Relaxed structures from a DFT study of gaseous AlH3(NCMe); name: (acetonitrile)trihydridoaluminium

They can include metastable forms and fragments. An ion may have rearranged or come apart. Learned potentials proposed many of the starting structures.

The neutral form of AlH3(NCMe) (1 Al, 2 C, 6 H and 1 N atoms, singlet), relaxed in ωB97X-D3(BJ):
10
pbc="F F F"
Al -1.637 -1.568 0.832
H -2.596 -1.635 -0.444
H -0.68 -2.818 1.101
H -2.154 -0.748 2.101
C 1.513 1.449 -0.769
C 0.527 0.504 -0.267
N -0.247 -0.238 0.126
H 2.495 0.976 -0.779
H 1.242 1.752 -1.781
H 1.537 2.326 -0.12

The cation of AlH3(NCMe) (1 Al, 2 C, 6 H and 1 N atoms, charge +1, doublet), relaxed in ωB97X-D3(BJ):
10
pbc="F F F"
Al -1.296 -1.667 0.805
H -2.788 -1.304 0.158
H -0.602 -3.013 1.122
H -2.521 -0.833 1.567
C 1.516 1.478 -0.783
C 0.599 0.48 -0.274
N -0.127 -0.309 0.129
H 2.526 1.063 -0.789
H 1.217 1.748 -1.798
H 1.476 2.358 -0.137

The anion of AlH3(NCMe) (1 Al, 2 C, 6 H and 1 N atoms, charge -1, doublet), relaxed in ωB97X-D3(BJ):
10
pbc="F F F"
Al 0.652 -2.08 0.198
H 0.347 -2.576 1.725
H -0.192 -2.96 -0.887
H 2.252 -2.114 -0.122
C -0.641 2.067 -0.218
C -0.392 0.722 0.447
N 0.1 -0.277 -0.032
H -1.709 2.301 -0.179
H -0.304 2.066 -1.265
H -0.115 2.851 0.334

The neutral form of AlH2(NCMe) (1 Al, 2 C, 5 H and 1 N atoms, doublet), relaxed in ωB97X-D3(BJ):
9
pbc="F F F"
Al -1.198 1.92 -0.562
H -2.592 2.119 0.144
H -0.688 2.729 -1.814
C 0.928 -1.561 0.411
C 0.653 -0.104 0.602
N -0.126 0.669 0.09
H 1.976 -1.699 0.139
H 0.282 -1.989 -0.364
H 0.766 -2.083 1.356

The cation of AlH2(NCMe) (1 Al, 2 C, 5 H and 1 N atoms, charge +1, singlet), relaxed in ωB97X-D3(BJ):
9
pbc="F F F"
Al 0.869 2.413 0.114
H 1.73 2.715 -1.143
H 0.367 3.082 1.422
C -0.661 -1.835 -0.086
C -0.173 -0.474 -0.024
N 0.213 0.604 0.025
H -1.574 -1.855 -0.686
H 0.102 -2.465 -0.549
H -0.873 -2.184 0.928

The anion of AlH2(NCMe) (1 Al, 2 C, 5 H and 1 N atoms, charge -1, singlet), relaxed in ωB97X-D3(BJ):
9
pbc="F F F"
Al 0.549 -1.422 -1.449
H 1.234 -0.973 -2.829
H 0.007 -2.931 -1.364
C -0.564 1.195 1.131
C 0.674 0.31 0.977
N 0.686 -0.444 -0.027
H -1.044 0.983 2.094
H -1.286 1.035 0.307
H -0.256 2.247 1.158
